Relaxed structures from a DFT study of these cases:
- a Si dangling bond (backed by two O and one Si) with added F near the interface of SiO2 on Si(110)
- a Si dangling bond (backed by two O and one Si) near the interface of SiO2 on Si(110)

They can include metastable forms and reference structures, such as a clean host or a free molecule. Learned potentials proposed many of the starting structures, and made any amorphous part.

A periodic cell (FH6O73Si152, net moment 1 μB), relaxed in HSE06:
232
Lattice="10.8886 0 0 0 11.5491 0 -0.1241 0.8352 31.0585" pbc="T T T"
Si 1.546 4.094 0.533
Si 1.532 0.309 0.622
Si 7.949 2.16 0.616
Si 7.976 6.076 0.645
Si 2.885 6.047 0.679
Si 1.457 7.897 0.681
Si 2.749 9.861 0.714
Si 6.643 0.215 0.84
Si 2.929 2.199 0.774
Si 8.079 9.927 0.812
Si 6.692 4.129 0.861
Si 6.707 8.03 0.864
Si 9.536 2.196 2.388
Si 0.056 4.113 2.426
Si 9.545 6.033 2.445
Si 0.04 0.294 2.489
Si 0.013 7.954 2.554
Si 9.569 9.908 2.613
Si 4.091 6.039 2.695
Si 4.016 9.875 2.695
Si 5.361 0.243 2.768
Si 4.075 2.204 2.794
Si 5.418 4.118 2.789
Si 5.405 7.987 2.778
Si 8.204 2.189 4.369
Si 8.218 6.032 4.446
Si 1.321 0.274 4.499
Si 1.313 4.128 4.465
Si 1.319 7.958 4.529
Si 8.212 9.899 4.545
Si 6.844 0.266 4.567
Si 2.657 2.203 4.619
Si 6.864 4.114 4.591
Si 2.678 6.043 4.55
Si 6.873 7.965 4.582
Si 2.659 9.888 4.575
Si 9.531 2.191 6.304
Si -0.01 0.269 6.438
Si -0.014 4.122 6.411
Si 9.522 6.045 6.415
Si 4.105 6.056 6.434
Si 4.102 9.879 6.441
Si 5.447 0.27 6.47
Si 4.088 2.201 6.487
Si 5.46 4.122 6.484
Si -0.011 7.963 6.467
Si 5.476 7.967 6.465
Si 9.533 9.893 6.479
Si 8.142 2.191 8.178
Si 1.411 0.244 8.328
Si 1.402 4.15 8.308
Si 8.151 6.048 8.342
Si 6.796 0.271 8.394
Si 2.722 2.2 8.393
Si 6.804 4.117 8.403
Si 2.762 6.067 8.354
Si 1.369 7.968 8.38
Si 6.79 7.971 8.414
Si 2.762 9.869 8.367
Si 8.152 9.894 8.387
Si 9.951 2.197 9.64
Si 0.066 4.2 10.229
Si 0.072 11.751 10.247
Si 5.428 0.281 10.323
Si 4.062 2.198 10.322
Si 5.431 4.113 10.328
Si 4.08 6.049 10.306
Si 9.506 6.052 10.265
Si -0.017 7.973 10.304
Si 5.435 7.975 10.344
Si 4.076 9.896 10.329
Si 9.516 9.9 10.303
F 8.656 2.188 11.074
Si 2.678 2.198 12.225
Si 1.336 4.136 12.204
Si 8.147 6.049 12.204
Si 2.703 6.054 12.224
Si 1.333 7.974 12.243
Si 8.162 9.9 12.239
Si 1.333 11.813 12.228
Si 6.689 4.193 12.315
Si 6.791 7.984 12.272
Si 2.7 9.895 12.259
Si 6.688 11.741 12.311
Si 7.863 2.193 12.566
Si 4.036 2.182 14.136
Si -0.037 4.135 14.12
Si 9.491 6.065 14.12
Si 9.529 2.192 14.181
Si 5.33 4.143 14.213
Si 4.04 6.103 14.16
Si -0.022 7.974 14.185
Si 5.416 7.996 14.214
Si 3.99 9.87 14.242
Si 9.491 9.884 14.173
Si -0.032 11.803 14.156
Si 5.339 11.79 14.21
Si 1.439 4.112 15.957
Si 8.061 6.054 15.982
Si 2.739 2.165 16.071
Si 8.182 2.198 16.081
Si 6.767 4.101 16.066
Si 2.681 6.082 16.052
Si 8.068 9.904 16.053
Si 1.304 11.843 16.102
Si 6.763 11.845 16.075
Si 1.256 7.966 16.178
Si 6.696 7.988 16.197
Si 2.633 9.882 16.188
Si 9.476 5.934 17.809
Si 0.156 4.197 17.862
Si 4.101 2.179 18.002
Si 9.622 2.33 17.96
Si 5.439 4.104 18.013
Si 4.017 5.982 17.975
Si 10.639 7.961 18.021
Si 9.394 9.968 17.962
Si -0.063 11.819 18.04
Si 5.433 11.791 18.012
Si 5.271 7.937 18.163
Si 3.97 9.968 18.161
O 8.55 5.504 19.109
H 3.202 2.192 19.193
O 8.598 2.759 19.179
O 0.993 4.345 19.289
O 3.092 5.935 19.33
O 8.503 10.112 19.343
O 6.387 11.706 19.349
O 6.352 4.104 19.391
O 0.856 11.607 19.387
O 3.115 10.281 19.546
O 6.073 7.675 19.595
Si 7.933 4.136 19.718
Si 1.894 5.329 20.215
Si 0.266 7.921 20.301
Si 7.406 10.853 20.261
Si 1.754 10.662 20.352
O 1.043 9.27 20.745
O 1.027 6.566 20.783
H 9.838 7.942 20.961
Si 6.102 8.182 21.124
O 6.653 9.7 21.104
O 8.258 4.156 21.27
O 8.069 11.893 21.302
O 2.483 4.509 21.461
O 1.936 11.465 21.728
O 4.625 8.216 21.795
O 6.981 7.207 22.092
O 3.075 2.1 22.362
O 4.937 3.968 22.359
Si 3.343 3.683 22.523
Si 8.712 4.605 22.73
Si 7.692 0.831 22.797
O 6.607 2.017 22.798
O 9.181 6.16 22.807
Si 2.066 0.977 22.936
O 9.945 3.709 23.228
Si 8.098 7.273 23.282
O 0.693 1.688 23.413
Si 6.073 3.415 23.386
Si 4.446 8.339 23.4
O 8.414 8.865 23.441
O 9.025 1.265 23.567
O 7.352 4.384 23.6
O 7.006 11.161 23.568
O 3.215 9.292 23.767
Si 10.2 2.287 23.961
O 4.109 6.87 24.006
O 5.826 8.915 24.034
O 2.929 4.046 24.053
Si 7.229 9.711 24.193
O 2.672 11.779 24.24
O 0.795 10.063 24.621
H 0.38 9.202 24.666
O 5.334 3.272 24.827
O 7.839 6.855 24.845
Si 2.39 10.269 24.758
Si 3.889 3.796 25.343
Si 3.606 6.699 25.539
O 10.125 2.542 25.565
O 2.005 6.957 25.642
O 7.607 9.927 25.746
O 10.298 7.16 25.929
O 9.083 4.889 26.123
O 3.998 5.231 26.091
Si 8.819 6.481 26.083
H 6.7 0.713 26.282
O 3.258 2.68 26.305
O 2.881 10.028 26.287
O 4.367 7.843 26.371
Si 9.473 3.445 26.738
Si 0.814 7.03 26.729
Si 6.79 10.889 26.777
O 5.325 10.275 26.954
Si 4.087 9.279 27.063
O 8.137 2.807 27.403
O 8.143 7.035 27.435
O 1.387 1.291 27.592
Si 2.658 2.27 27.734
O 0.894 5.751 27.679
O 1.026 8.294 27.696
O 10.488 3.588 27.992
O 7.505 10.861 28.223
O 9.885 12.013 28.367
O 2.185 3.618 28.498
O 9.706 9.416 28.517
O 3.754 1.482 28.626
Si 0.808 4.454 28.61
O 3.882 8.905 28.626
O 7.367 4.951 28.703
O 5.935 2.833 28.849
Si 7.452 3.357 28.765
Si 7.419 6.546 28.787
Si 0.56 12.106 28.766
O 5.916 7.142 28.864
Si 0.377 9.17 28.868
O 1.132 10.6 28.933
Si 8.948 10.795 28.892
Si 4.773 7.996 29.633
Si 4.817 2.054 29.698
O 8.303 2.918 30.081
O 8.297 6.965 30.094
O 0.698 1.312 30.191
O 0.581 4.856 30.158
O 0.498 8.501 30.328
O 3.771 7.003 30.428
O 8.846 10.875 30.494
O 5.541 0.896 30.557
H 3.565 10.692 30.631
O 4.02 3.031 30.709
O 5.533 8.985 30.653
H 5.606 5.028 30.791

A periodic cell (FH6O73Si152, net moment 1 μB), relaxed in HSE06:
232
Lattice="10.8886 0 0 0 11.5491 0 -0.1241 0.8352 31.0585" pbc="T T T"
Si 1.541 4.093 0.544
Si 1.524 0.311 0.635
Si 7.945 2.163 0.645
Si 7.975 6.082 0.649
Si 2.884 6.046 0.688
Si 1.456 7.897 0.688
Si 2.745 9.865 0.729
Si 6.64 0.216 0.85
Si 2.924 2.198 0.787
Si 8.076 9.93 0.816
Si 6.69 4.134 0.866
Si 6.702 8.034 0.869
Si 9.524 2.199 2.44
Si 0.048 4.114 2.439
Si 0.031 0.296 2.503
Si 9.538 6.037 2.455
Si 0.009 7.956 2.559
Si 9.56 9.908 2.622
Si 4.09 6.039 2.705
Si 4.015 9.88 2.709
Si 5.362 0.249 2.778
Si 4.073 2.207 2.804
Si 5.419 4.119 2.796
Si 5.4 7.99 2.785
Si 8.204 2.193 4.447
Si 1.318 0.277 4.508
Si 1.309 4.127 4.475
Si 8.207 6.037 4.458
Si 1.316 7.962 4.534
Si 6.838 0.269 4.581
Si 2.656 2.204 4.629
Si 6.856 4.117 4.605
Si 2.673 6.043 4.558
Si 6.853 7.966 4.6
Si 2.655 9.892 4.586
Si 8.2 9.898 4.555
Si -0.014 0.27 6.445
Si 9.526 2.193 6.403
Si -0.021 4.125 6.417
Si 9.513 6.048 6.425
Si 5.446 0.268 6.48
Si 4.083 2.201 6.501
Si 5.454 4.125 6.494
Si 4.08 6.045 6.455
Si -0.022 7.964 6.465
Si 5.449 7.966 6.487
Si 4.081 9.889 6.466
Si 9.523 9.895 6.487
Si 8.181 2.196 8.338
Si 1.367 4.131 8.334
Si 8.143 6.053 8.349
Si 1.379 0.258 8.352
Si 6.79 0.267 8.404
Si 2.717 2.198 8.408
Si 6.796 4.13 8.414
Si 2.72 6.054 8.372
Si 1.348 7.968 8.381
Si 6.784 7.971 8.422
Si 2.724 9.879 8.388
Si 8.142 9.892 8.391
Si 9.638 2.192 10.249
Si 4.059 2.198 10.335
Si 5.418 4.149 10.348
Si 0.024 4.151 10.264
Si 9.507 6.049 10.271
Si 4.053 6.062 10.312
Si -0.016 7.971 10.311
Si 5.42 7.972 10.344
Si 4.05 9.881 10.335
Si 9.513 9.898 10.304
Si 0.035 11.79 10.28
Si 5.413 11.79 10.34
F 6.941 2.207 10.525
Si 7.962 2.186 11.94
Si 2.676 2.198 12.228
Si 1.346 4.144 12.205
Si 2.699 6.067 12.231
Si 8.162 6.086 12.212
Si 8.17 9.858 12.243
Si 1.348 11.803 12.229
Si 6.769 4.223 12.321
Si 1.324 7.978 12.259
Si 6.776 7.982 12.274
Si 2.702 9.883 12.27
Si 6.769 11.714 12.307
Si 4.066 2.183 14.117
Si 9.492 2.201 14.057
Si -0.048 4.129 14.097
Si 4.059 6.09 14.148
Si 9.499 6.077 14.129
Si -0.049 11.812 14.118
Si 5.378 4.135 14.193
Si -0.015 7.977 14.203
Si 5.414 7.995 14.215
Si 4.014 9.888 14.234
Si 9.495 9.878 14.177
Si 5.389 11.8 14.186
Si 1.439 4.106 15.939
Si 2.756 2.167 16.048
Si 8.179 2.202 15.987
Si 2.69 6.072 16.035
Si 8.057 6.056 15.979
Si 8.064 9.905 16.049
Si 6.769 4.102 16.071
Si 1.297 11.861 16.073
Si 6.769 11.851 16.073
Si 1.278 7.968 16.175
Si 6.692 7.99 16.196
Si 2.637 9.897 16.169
Si 0.156 4.199 17.841
Si 9.477 5.939 17.798
Si 9.617 2.335 17.89
Si 4.099 2.182 17.998
Si 5.443 4.105 18.021
Si 4.013 5.976 17.969
Si 10.646 7.963 18.008
Si 9.396 9.968 17.95
Si -0.067 11.823 18.012
Si 5.439 11.799 18.009
Si 3.962 9.984 18.15
Si 5.257 7.941 18.155
O 8.56 2.756 19.084
O 8.559 5.504 19.103
H 3.192 2.191 19.183
O 0.978 4.343 19.278
O 3.084 5.922 19.321
O 8.513 10.118 19.337
O 6.387 11.703 19.35
O 6.35 4.12 19.405
O 0.842 11.622 19.371
O 3.105 10.303 19.533
O 6.056 7.68 19.589
Si 7.94 4.127 19.692
Si 1.881 5.326 20.204
Si 0.261 7.925 20.286
Si 1.738 10.675 20.335
Si 7.412 10.852 20.256
O 1.036 9.278 20.724
O 1.022 6.57 20.77
H 9.835 7.946 20.95
Si 6.096 8.183 21.119
O 6.662 9.695 21.098
O 8.323 4.099 21.235
O 8.072 11.891 21.299
O 2.46 4.506 21.456
O 1.911 11.468 21.719
O 4.62 8.226 21.792
O 6.968 7.201 22.085
O 4.916 3.959 22.339
O 3.052 2.097 22.358
Si 3.323 3.679 22.514
Si 8.716 4.591 22.701
Si 7.682 0.828 22.791
O 6.587 2.004 22.783
O 9.17 6.152 22.773
Si 2.046 0.973 22.933
O 9.941 3.715 23.252
Si 8.092 7.259 23.27
O 0.675 1.68 23.42
Si 6.058 3.41 23.36
Si 4.442 8.339 23.398
O 8.409 8.851 23.436
O 7.337 4.384 23.543
O 9.005 1.276 23.572
O 7.005 11.152 23.561
O 3.211 9.291 23.768
Si 10.187 2.286 23.972
O 2.921 4.045 24.048
O 4.103 6.87 24.002
O 5.823 8.909 24.035
Si 7.228 9.702 24.188
O 2.658 11.774 24.234
O 0.79 10.053 24.632
H 0.382 9.188 24.664
O 5.333 3.279 24.809
O 7.845 6.834 24.834
Si 2.385 10.266 24.76
Si 3.887 3.796 25.333
Si 3.601 6.697 25.535
O 10.115 2.53 25.578
O 2 6.955 25.644
O 7.608 9.921 25.741
O 10.294 7.151 25.933
O 9.075 4.878 26.135
O 3.995 5.229 26.084
Si 8.815 6.471 26.082
H 6.699 0.706 26.273
O 3.263 2.679 26.3
O 2.885 10.03 26.287
O 4.364 7.84 26.37
Si 0.812 7.029 26.733
Si 9.471 3.438 26.752
Si 6.793 10.884 26.773
O 5.331 10.266 26.958
Si 4.088 9.275 27.064
O 8.143 2.801 27.432
O 8.133 7.032 27.431
O 1.396 1.293 27.6
Si 2.667 2.274 27.733
O 0.894 5.755 27.689
O 1.024 8.297 27.694
O 10.496 3.586 27.998
O 7.511 10.863 28.217
O 9.892 12.015 28.373
O 2.193 3.623 28.496
O 9.709 9.418 28.525
O 3.767 1.491 28.624
Si 0.814 4.455 28.615
O 3.881 8.899 28.627
O 7.386 4.954 28.724
Si 7.465 3.359 28.794
Si 7.421 6.549 28.792
Si 0.567 12.108 28.772
O 5.945 2.845 28.879
O 5.913 7.136 28.871
Si 0.381 9.171 28.871
O 1.137 10.601 28.938
Si 8.95 10.798 28.895
Si 4.77 7.993 29.637
Si 4.818 2.059 29.709
O 8.315 2.923 30.113
O 8.296 6.981 30.097
O 0.701 1.312 30.199
O 0.585 4.852 30.164
O 0.505 8.501 30.331
O 3.767 7.003 30.435
O 8.84 10.881 30.496
O 5.538 0.897 30.568
H 3.561 10.7 30.645
O 4.011 3.029 30.718
O 5.529 8.983 30.657
H 5.604 5.025 30.796
